Relaxed structures: I4/mmm In(101) on I4/mmm Pt2Si(112)

12 cells of In(101) on 5 of Pt2Si(112), with [11-1] along [20-1]; the film is strained by +1.1% and −1.8% in the plane and +0.8% along its normal. The learned potential PET-MAD placed the film on the substrate, for up to three pairs of terminations. DFT then relaxed up to 6 Å on each side of the interface, with the rest of the substrate held and the rest of the film rigid, and the same atoms of each slab alone.

The interface (In60Pt60Si30), relaxed in r2SCAN+rVV10:
150
Lattice="-8.1529 5.569 0 -4.0764 -11.138 0 0 0 38.4" pbc="T T F"
Si -5.739 -8.349 7.418
Si -9.815 -2.78 7.418
Si -5.739 -2.78 7.418
Si -1.663 -2.78 7.418
Si -5.739 2.789 7.418
Pt -3.7 -9.708 7.532
Pt -7.776 -6.995 7.535
Pt -3.699 -6.995 7.535
Pt -7.777 -4.139 7.532
Pt -3.7 -4.139 7.532
Pt -7.776 -1.426 7.535
Pt -3.699 -1.426 7.535
Pt -7.777 1.43 7.532
Pt -3.7 1.43 7.532
Pt -7.776 4.143 7.535
Si -11.867 -5.566 9.423
Si -7.79 -5.566 9.423
Si -3.714 -5.566 9.423
Si -7.79 0.003 9.423
Si -3.714 0.004 9.423
Pt -5.749 -9.751 9.489
Pt -9.825 -6.953 9.492
Pt -5.749 -6.953 9.492
Pt -9.825 -4.182 9.489
Pt -5.749 -4.182 9.489
Pt -1.672 -4.182 9.489
Pt -9.825 -1.384 9.492
Pt -5.749 -1.384 9.492
Pt -1.672 -1.384 9.492
Pt -5.749 1.387 9.489
Pt -3.742 -9.745 11.483
Si -5.783 -8.353 11.476
Pt -7.819 -6.961 11.483
Pt -3.743 -6.961 11.483
Pt -7.819 -4.176 11.483
Pt -3.742 -4.176 11.483
Si -9.859 -2.784 11.476
Si -5.783 -2.784 11.476
Si -1.706 -2.784 11.476
Pt -7.819 -1.392 11.483
Pt -3.743 -1.392 11.483
Pt -7.819 1.393 11.483
Pt -3.742 1.393 11.483
Si -5.783 2.785 11.476
Pt -7.819 4.177 11.483
Pt -5.794 -9.748 13.498
Pt -9.861 -6.962 13.491
Pt -5.784 -6.96 13.496
Si -11.908 -5.572 13.477
Si -7.822 -5.565 13.472
Si -3.753 -5.558 13.488
Pt -9.873 -4.174 13.495
Pt -5.788 -4.169 13.506
Pt -1.716 -4.17 13.51
Pt -9.871 -1.386 13.499
Pt -5.79 -1.396 13.509
Pt -1.713 -1.4 13.509
Si -7.828 0.001 13.482
Si -3.748 -0.009 13.491
Pt -5.783 1.388 13.497
Pt -3.761 -9.733 15.467
Pt -7.831 -6.974 15.454
Pt -3.763 -6.954 15.484
Pt -7.844 -4.154 15.459
Pt -3.763 -4.151 15.496
Pt -7.854 -1.397 15.479
Pt -3.77 -1.412 15.495
Pt -7.818 1.404 15.477
Pt -3.754 1.387 15.494
Pt -7.827 4.159 15.463
Si -5.797 -8.353 15.557
Si -9.886 -2.773 15.559
Si -5.807 -2.772 15.6
Si -1.716 -2.789 15.6
Si -5.782 2.769 15.553
Si -11.927 -5.585 17.43
Si -7.83 -5.554 17.397
Si -7.842 0.013 17.432
Pt -9.854 -6.933 17.546
Si -3.767 -5.506 17.462
Si -3.782 -0.059 17.456
Pt -5.803 -9.76 17.581
Pt -5.774 -6.93 17.566
Pt -9.92 -4.183 17.585
Pt -5.84 -4.176 17.627
Pt -1.693 -4.194 17.62
Pt -9.922 -1.372 17.606
Pt -5.86 -1.375 17.642
Pt -1.696 -1.383 17.609
Pt -5.783 1.39 17.628
In -7.81 -8.303 18.993
In -3.786 -8.404 19.054
In -7.991 -2.753 19.069
In -7.599 2.855 19.148
In -2.244 -2.934 20.044
In -5.074 -2.732 19.984
In -9.315 -5.468 20.13
In -2.2 0.133 20.122
In -6.169 -5.717 20.201
In -9.628 -0.318 20.245
In -5.734 0.352 20.327
In -7.698 4.845 21.474
In -4.623 -7.85 21.785
In -7.586 -8.586 21.9
In -7.839 -2.841 22.076
In -6.316 2.668 22.79
In -5.006 -4.293 22.854
In -1.712 -2.913 23.024
In -4.519 -1.114 22.97
In -7.61 0.017 22.996
In -2.516 -6.177 23.13
In -7.904 -5.795 23.197
In -10.584 -3.953 23.171
In -1.667 0.474 23.222
In -4.507 -9.399 25.693
In -7.224 -7.543 25.693
In -4.167 -6.151 25.693
In -9.942 -5.687 25.693
In -6.885 -4.294 25.693
In -3.827 -2.902 25.693
In -9.602 -2.438 25.693
In -0.77 -1.51 25.693
In -6.545 -1.046 25.693
In -3.488 0.347 25.693
In -9.262 0.811 25.693
In -6.205 2.203 25.693
In -6.407 -9.241 28.348
In -3.35 -7.848 28.348
In -9.125 -7.384 28.348
In -6.068 -5.992 28.348
In -11.843 -5.528 28.348
In -3.01 -4.6 28.348
In -8.785 -4.136 28.348
In -5.728 -2.744 28.348
In -2.671 -1.351 28.348
In -8.446 -0.887 28.348
In -5.388 0.505 28.348
In -8.106 2.361 28.348
In -5.251 -7.712 31.065
In -7.969 -5.856 31.065
In -4.912 -4.464 31.065
In -10.687 -4 31.065
In -1.854 -3.071 31.065
In -7.629 -2.607 31.065
In -4.572 -1.215 31.065
In -10.347 -0.751 31.065
In -1.515 0.177 31.065
In -7.29 0.641 31.065
In -4.232 2.034 31.065
In -6.95 3.89 31.065

The strained slab of I4/mmm In(101) alone (In60), relaxed in r2SCAN+rVV10:
60
Lattice="-8.1529 5.569 0 -4.0764 -11.138 0 0 0 24" pbc="T T F"
In -6.512 -9.162 6.642
In -9.237 -7.311 6.649
In -8.223 2.416 6.645
In -3.46 -7.791 6.656
In -6.178 -5.918 6.653
In -11.973 -5.482 6.657
In -3.13 -4.535 6.654
In -8.909 -4.07 6.663
In -5.845 -2.67 6.66
In -2.793 -1.285 6.651
In -8.564 -0.823 6.66
In -5.498 0.581 6.652
In -4.337 2.096 9.348
In -5.355 -7.669 9.352
In -2.313 -6.27 9.358
In -8.075 -5.807 9.36
In -5.027 -4.413 9.359
In -10.799 -3.963 9.36
In -1.968 -3.024 9.352
In -7.747 -2.549 9.363
In -4.688 -1.16 9.358
In -1.642 0.226 9.355
In -7.398 0.695 9.355
In -7.07 3.934 9.353
In -4.555 -9.354 11.986
In -7.272 -7.498 11.986
In -4.215 -6.106 11.986
In -9.99 -5.642 11.986
In -6.933 -4.25 11.986
In -3.875 -2.857 11.986
In -9.65 -2.393 11.986
In -0.818 -1.465 11.986
In -6.593 -1.001 11.986
In -3.536 0.391 11.986
In -9.31 0.855 11.986
In -6.253 2.248 11.986
In -6.455 -9.196 14.64
In -3.398 -7.804 14.64
In -9.173 -7.34 14.64
In -6.116 -5.947 14.64
In -11.891 -5.483 14.64
In -3.058 -4.555 14.64
In -8.833 -4.091 14.64
In -5.776 -2.699 14.64
In -2.719 -1.306 14.64
In -8.494 -0.842 14.64
In -5.436 0.55 14.64
In -8.154 2.406 14.64
In -5.299 -7.667 17.358
In -8.017 -5.811 17.358
In -4.96 -4.419 17.358
In -10.735 -3.955 17.358
In -1.902 -3.027 17.358
In -7.677 -2.563 17.358
In -4.62 -1.17 17.358
In -10.395 -0.706 17.358
In -1.563 0.222 17.358
In -7.338 0.686 17.358
In -4.28 2.078 17.358
In -6.998 3.935 17.358
